Relaxed structures: Ca4AsSbO

Biaxial strain was applied to Ca4AsSbO in the (100) plane. Positive strain is tensile. Indices refer to the conventional cell of the ordered crystal (I4mm). The atoms and the rest of the lattice relaxed, so that the only stress is the imposed one.

Ca4AsSbO (I4mm), relaxed in HSE06 (our DFT code):
{"group": "I4mm", "cell": {"a": 4.597, "c": 16.163}, "sites": [["As", "2a", 0, 0, 0.4711], ["Ca", "2a", 0, 0, 0.6535], ["Ca", "2a", 0, 0, 0.9997], ["Ca", "4b", 0, 0.5, 0.3416], ["O", "2a", 0, 0, 0.8538], ["Sb", "2a", 0, 0, 0.1971]]}

Ca4AsSbO (I4mm), relaxed in LDA (our DFT code):
{"group": "I4mm", "cell": {"a": 4.498, "c": 15.725}, "sites": [["As", "2a", 0, 0, 0.4715], ["Ca", "2a", 0, 0, 0.6558], ["Ca", "2a", 0, 0, 0.9997], ["Ca", "4b", 0, 0.5, 0.3412], ["O", "2a", 0, 0, 0.8523], ["Sb", "2a", 0, 0, 0.1968]]}

Ca4AsSbO (I4mm), relaxed in r2SCAN+D3(BJ) (our DFT code):
{"group": "I4mm", "cell": {"a": 4.567, "c": 15.985}, "sites": [["As", "2a", 0, 0, 0.4715], ["Ca", "2a", 0, 0, 0], ["Ca", "2a", 0, 0, 0.655], ["Ca", "4b", 0, 0.5, 0.3414], ["O", "2a", 0, 0, 0.8523], ["Sb", "2a", 0, 0, 0.1969]]}

Ca4AsSbO (I4mm), relaxed in PBEsol+D3 (SIESTA):
{"group": "I4mm", "cell": {"a": 4.546, "c": 15.746}, "sites": [["As", "2a", 0, 0, 0.4726], ["Ca", "2a", 0, 0, 0.6588], ["Ca", "2a", 0, 0, 0.9999], ["Ca", "4b", 0, 0.5, 0.3409], ["O", "2a", 0, 0, 0.8489], ["Sb", "2a", 0, 0, 0.1964]]}

Ca4AsSbO (I4mm), -0.8% biaxial strain in the (100) plane, relaxed in HSE06 (our DFT code):
{"group": "Imm2", "cell": {"a": 4.56, "b": 4.615, "c": 16.034}, "sites": [["As", "2a", 0, 0, 0.5286], ["Ca", "2a", 0, 0, 0.0001], ["Ca", "2a", 0, 0, 0.3454], ["Ca", "2b", 0, 0.5, 0.1581], ["Ca", "2b", 0, 0.5, 0.659], ["O", "2a", 0, 0, 0.1473], ["Sb", "2a", 0, 0, 0.8031]]}

Ca4AsSbO (I4mm), -0.8% biaxial strain in the (100) plane, relaxed in PBEsol (VASP):
{"group": "Imm2", "cell": {"a": 4.526, "b": 4.581, "c": 15.857}, "sites": [["As", "2b", 0, 0.5, 0.5285], ["Ca", "2a", 0, 0, 0.1583], ["Ca", "2a", 0, 0, 0.6593], ["Ca", "2b", 0, 0.5, 0.3443], ["Ca", "2b", 0, 0.5, 0.9999], ["O", "2b", 0, 0.5, 0.1481], ["Sb", "2b", 0, 0.5, 0.8032]]}

Ca4AsSbO (I4mm), -0.8% biaxial strain in the (100) plane, relaxed in r2SCAN (our DFT code):
{"group": "Imm2", "cell": {"a": 4.557, "b": 4.611, "c": 15.994}, "sites": [["As", "2a", 0, 0, 0.5286], ["Ca", "2a", 0, 0, 0.0001], ["Ca", "2a", 0, 0, 0.345], ["Ca", "2b", 0, 0.5, 0.1581], ["Ca", "2b", 0, 0.5, 0.6591], ["O", "2a", 0, 0, 0.1477], ["Sb", "2a", 0, 0, 0.8031]]}

Ca4AsSbO (I4mm), -0.8% biaxial strain in the (100) plane, relaxed in LDA (our DFT code):
{"group": "Imm2", "cell": {"a": 4.462, "b": 4.515, "c": 15.6}, "sites": [["As", "2b", 0, 0.5, 0.5282], ["Ca", "2a", 0, 0, 0.1585], ["Ca", "2a", 0, 0, 0.6595], ["Ca", "2b", 0, 0.5, 0.0001], ["Ca", "2b", 0, 0.5, 0.343], ["O", "2b", 0, 0.5, 0.1491], ["Sb", "2b", 0, 0.5, 0.8033]]}

Ca4AsSbO (I4mm), -0.8% biaxial strain in the (100) plane, relaxed in r2SCAN+D3(BJ) (our DFT code):
{"group": "Imm2", "cell": {"a": 4.531, "b": 4.584, "c": 15.859}, "sites": [["As", "2b", 0, 0.5, 0.5282], ["Ca", "2a", 0, 0, 0.1583], ["Ca", "2a", 0, 0, 0.6593], ["Ca", "2b", 0, 0.5, 0.3439], ["Ca", "2b", 0, 0.5, 0.9997], ["O", "2b", 0, 0.5, 0.1489], ["Sb", "2b", 0, 0.5, 0.8032]]}

Ca4AsSbO (I4mm), -0.8% biaxial strain in the (100) plane, relaxed in PBEsol+D3 (SIESTA):
{"group": "Imm2", "cell": {"a": 4.509, "b": 4.562, "c": 15.619}, "sites": [["As", "2a", 0, 0, 0.5271], ["Ca", "2a", 0, 0, 0.3398], ["Ca", "2a", 0, 0, 0.9999], ["Ca", "2b", 0, 0.5, 0.1588], ["Ca", "2b", 0, 0.5, 0.6596], ["O", "2a", 0, 0, 0.1527], ["Sb", "2a", 0, 0, 0.8037]]}

Ca4AsSbO (I4mm), +0.8% biaxial strain in the (100) plane, relaxed in HSE06 (our DFT code):
{"group": "Imm2", "cell": {"a": 4.579, "b": 4.634, "c": 16.293}, "sites": [["As", "2b", 0, 0.5, 0.4709], ["Ca", "2a", 0, 0, 0.3413], ["Ca", "2a", 0, 0, 0.8423], ["Ca", "2b", 0, 0.5, 0.6525], ["Ca", "2b", 0, 0.5, 0.9993], ["O", "2b", 0, 0.5, 0.8549], ["Sb", "2b", 0, 0.5, 0.1972]]}

Ca4AsSbO (I4mm), +0.8% biaxial strain in the (100) plane, relaxed in PBEsol (VASP):
{"group": "Imm2", "cell": {"a": 4.545, "b": 4.599, "c": 16.113}, "sites": [["As", "2b", 0, 0.5, 0.471], ["Ca", "2a", 0, 0, 0.3409], ["Ca", "2a", 0, 0, 0.842], ["Ca", "2b", 0, 0.5, 0.6534], ["Ca", "2b", 0, 0.5, 0.9997], ["O", "2b", 0, 0.5, 0.8544], ["Sb", "2b", 0, 0.5, 0.1971]]}

Ca4AsSbO (I4mm), +0.8% biaxial strain in the (100) plane, relaxed in r2SCAN (our DFT code):
{"group": "Imm2", "cell": {"a": 4.577, "b": 4.631, "c": 16.252}, "sites": [["As", "2a", 0, 0, 0.4709], ["Ca", "2a", 0, 0, 0.6528], ["Ca", "2a", 0, 0, 0.9994], ["Ca", "2b", 0, 0.5, 0.3412], ["Ca", "2b", 0, 0.5, 0.8422], ["O", "2a", 0, 0, 0.8547], ["Sb", "2a", 0, 0, 0.1972]]}

Ca4AsSbO (I4mm), +0.8% biaxial strain in the (100) plane, relaxed in LDA (our DFT code):
{"group": "Imm2", "cell": {"a": 4.48, "b": 4.534, "c": 15.852}, "sites": [["As", "2b", 0, 0.5, 0.4712], ["Ca", "2a", 0, 0, 0.3408], ["Ca", "2a", 0, 0, 0.8419], ["Ca", "2b", 0, 0.5, 0.6545], ["Ca", "2b", 0, 0.5, 0.9994], ["O", "2b", 0, 0.5, 0.8536], ["Sb", "2b", 0, 0.5, 0.197]]}

Ca4AsSbO (I4mm), +0.8% biaxial strain in the (100) plane, relaxed in r2SCAN+D3(BJ) (our DFT code):
{"group": "Imm2", "cell": {"a": 4.551, "b": 4.604, "c": 16.114}, "sites": [["As", "2a", 0, 0, 0.4713], ["Ca", "2a", 0, 0, 0.6538], ["Ca", "2a", 0, 0, 0.9998], ["Ca", "2b", 0, 0.5, 0.341], ["Ca", "2b", 0, 0.5, 0.842], ["O", "2a", 0, 0, 0.8535], ["Sb", "2a", 0, 0, 0.197]]}

Ca4AsSbO (I4mm), +0.8% biaxial strain in the (100) plane, relaxed in PBEsol+D3 (SIESTA):
{"group": "Imm2", "cell": {"a": 4.53, "b": 4.582, "c": 15.871}, "sites": [["As", "2b", 0, 0.5, 0.4722], ["Ca", "2a", 0, 0, 0.3406], ["Ca", "2a", 0, 0, 0.8415], ["Ca", "2b", 0, 0.5, 0.6575], ["Ca", "2b", 0, 0.5, 0.9997], ["O", "2b", 0, 0.5, 0.8504], ["Sb", "2b", 0, 0.5, 0.1965]]}

Ca4AsSbO (I4mm), +1.6% biaxial strain in the (100) plane, relaxed in HSE06 (our DFT code):
{"group": "Imm2", "cell": {"a": 4.562, "b": 4.67, "c": 16.422}, "sites": [["As", "2a", 0, 0, 0.4707], ["Ca", "2a", 0, 0, 0.6515], ["Ca", "2a", 0, 0, 0.999], ["Ca", "2b", 0, 0.5, 0.3409], ["Ca", "2b", 0, 0.5, 0.843], ["O", "2a", 0, 0, 0.856], ["Sb", "2a", 0, 0, 0.1974]]}

Ca4AsSbO (I4mm), +1.6% biaxial strain in the (100) plane, relaxed in PBEsol (VASP):
{"group": "Imm2", "cell": {"a": 4.528, "b": 4.636, "c": 16.241}, "sites": [["As", "2a", 0, 0, 0.4708], ["Ca", "2a", 0, 0, 0.6523], ["Ca", "2a", 0, 0, 0.9993], ["Ca", "2b", 0, 0.5, 0.3405], ["Ca", "2b", 0, 0.5, 0.8428], ["O", "2a", 0, 0, 0.8555], ["Sb", "2a", 0, 0, 0.1972]]}

Ca4AsSbO (I4mm), +1.6% biaxial strain in the (100) plane, relaxed in r2SCAN (our DFT code):
{"group": "Imm2", "cell": {"a": 4.56, "b": 4.667, "c": 16.381}, "sites": [["As", "2a", 0, 0, 0.4707], ["Ca", "2a", 0, 0, 0.6518], ["Ca", "2a", 0, 0, 0.999], ["Ca", "2b", 0, 0.5, 0.3408], ["Ca", "2b", 0, 0.5, 0.8429], ["O", "2a", 0, 0, 0.8558], ["Sb", "2a", 0, 0, 0.1974]]}

Ca4AsSbO (I4mm), +1.6% biaxial strain in the (100) plane, relaxed in LDA (our DFT code):
{"group": "Imm2", "cell": {"a": 4.463, "b": 4.57, "c": 15.977}, "sites": [["As", "2a", 0, 0, 0.471], ["Ca", "2a", 0, 0, 0.6533], ["Ca", "2a", 0, 0, 0.9992], ["Ca", "2b", 0, 0.5, 0.3403], ["Ca", "2b", 0, 0.5, 0.8426], ["O", "2a", 0, 0, 0.8549], ["Sb", "2a", 0, 0, 0.1971]]}

Ca4AsSbO (I4mm), +1.6% biaxial strain in the (100) plane, relaxed in r2SCAN+D3(BJ) (our DFT code):
{"group": "Imm2", "cell": {"a": 4.534, "b": 4.641, "c": 16.242}, "sites": [["As", "2a", 0, 0, 0.4711], ["Ca", "2a", 0, 0, 0.6528], ["Ca", "2a", 0, 0, 0.9995], ["Ca", "2b", 0, 0.5, 0.3406], ["Ca", "2b", 0, 0.5, 0.8427], ["O", "2a", 0, 0, 0.8547], ["Sb", "2a", 0, 0, 0.1971]]}

Ca4AsSbO (I4mm), +1.6% biaxial strain in the (100) plane, relaxed in PBEsol+D3 (SIESTA):
{"group": "Imm2", "cell": {"a": 4.514, "b": 4.618, "c": 15.997}, "sites": [["As", "2a", 0, 0, 0.4719], ["Ca", "2a", 0, 0, 0.656], ["Ca", "2a", 0, 0, 0.9995], ["Ca", "2b", 0, 0.5, 0.3402], ["Ca", "2b", 0, 0.5, 0.8422], ["O", "2a", 0, 0, 0.8519], ["Sb", "2a", 0, 0, 0.1966]]}

Ca4AsSbO (I4mm), +1.6% biaxial strain in the (100) plane, other dimensions held, relaxed in HSE06 (our DFT code):
{"group": "Imm2", "cell": {"a": 4.597, "b": 4.67, "c": 16.422}, "sites": [["As", "2b", 0, 0.5, 0.4706], ["Ca", "2a", 0, 0, 0.3413], ["Ca", "2a", 0, 0, 0.8427], ["Ca", "2b", 0, 0.5, 0.6516], ["Ca", "2b", 0, 0.5, 0.9989], ["O", "2b", 0, 0.5, 0.856], ["Sb", "2b", 0, 0.5, 0.1974]]}

Ca4AsSbO (I4mm), +1.6% biaxial strain in the (100) plane, other dimensions held, relaxed in PBEsol (VASP):
{"group": "Imm2", "cell": {"a": 4.563, "b": 4.636, "c": 16.241}, "sites": [["As", "2b", 0, 0.5, 0.4706], ["Ca", "2a", 0, 0, 0.341], ["Ca", "2a", 0, 0, 0.8424], ["Ca", "2b", 0, 0.5, 0.6524], ["Ca", "2b", 0, 0.5, 0.9992], ["O", "2b", 0, 0.5, 0.8554], ["Sb", "2b", 0, 0.5, 0.1973]]}

Ca4AsSbO (I4mm), +1.6% biaxial strain in the (100) plane, other dimensions held, relaxed in r2SCAN (our DFT code):
{"group": "Imm2", "cell": {"a": 4.594, "b": 4.667, "c": 16.381}, "sites": [["As", "2a", 0, 0, 0.4706], ["Ca", "2a", 0, 0, 0.6519], ["Ca", "2a", 0, 0, 0.9989], ["Ca", "2b", 0, 0.5, 0.3412], ["Ca", "2b", 0, 0.5, 0.8426], ["O", "2a", 0, 0, 0.8557], ["Sb", "2a", 0, 0, 0.1974]]}

Ca4AsSbO (I4mm), +1.6% biaxial strain in the (100) plane, other dimensions held, relaxed in LDA (our DFT code):
{"group": "Imm2", "cell": {"a": 4.498, "b": 4.57, "c": 15.977}, "sites": [["As", "2b", 0, 0.5, 0.4708], ["Ca", "2a", 0, 0, 0.3408], ["Ca", "2a", 0, 0, 0.8423], ["Ca", "2b", 0, 0.5, 0.6535], ["Ca", "2b", 0, 0.5, 0.9991], ["O", "2b", 0, 0.5, 0.8547], ["Sb", "2b", 0, 0.5, 0.1972]]}

Ca4AsSbO (I4mm), +1.6% biaxial strain in the (100) plane, other dimensions held, relaxed in r2SCAN+D3(BJ) (our DFT code):
{"group": "Imm2", "cell": {"a": 4.568, "b": 4.641, "c": 16.242}, "sites": [["As", "2a", 0, 0, 0.4709], ["Ca", "2a", 0, 0, 0.6529], ["Ca", "2a", 0, 0, 0.9994], ["Ca", "2b", 0, 0.5, 0.341], ["Ca", "2b", 0, 0.5, 0.8424], ["O", "2a", 0, 0, 0.8546], ["Sb", "2a", 0, 0, 0.1972]]}

Ca4AsSbO (I4mm), +1.6% biaxial strain in the (100) plane, other dimensions held, relaxed in PBEsol+D3 (SIESTA):
{"group": "Imm2", "cell": {"a": 4.546, "b": 4.618, "c": 15.997}, "sites": [["As", "2b", 0, 0.5, 0.4718], ["Ca", "2a", 0, 0, 0.3406], ["Ca", "2a", 0, 0, 0.8419], ["Ca", "2b", 0, 0.5, 0.6562], ["Ca", "2b", 0, 0.5, 0.9994], ["O", "2b", 0, 0.5, 0.8518], ["Sb", "2b", 0, 0.5, 0.1967]]}
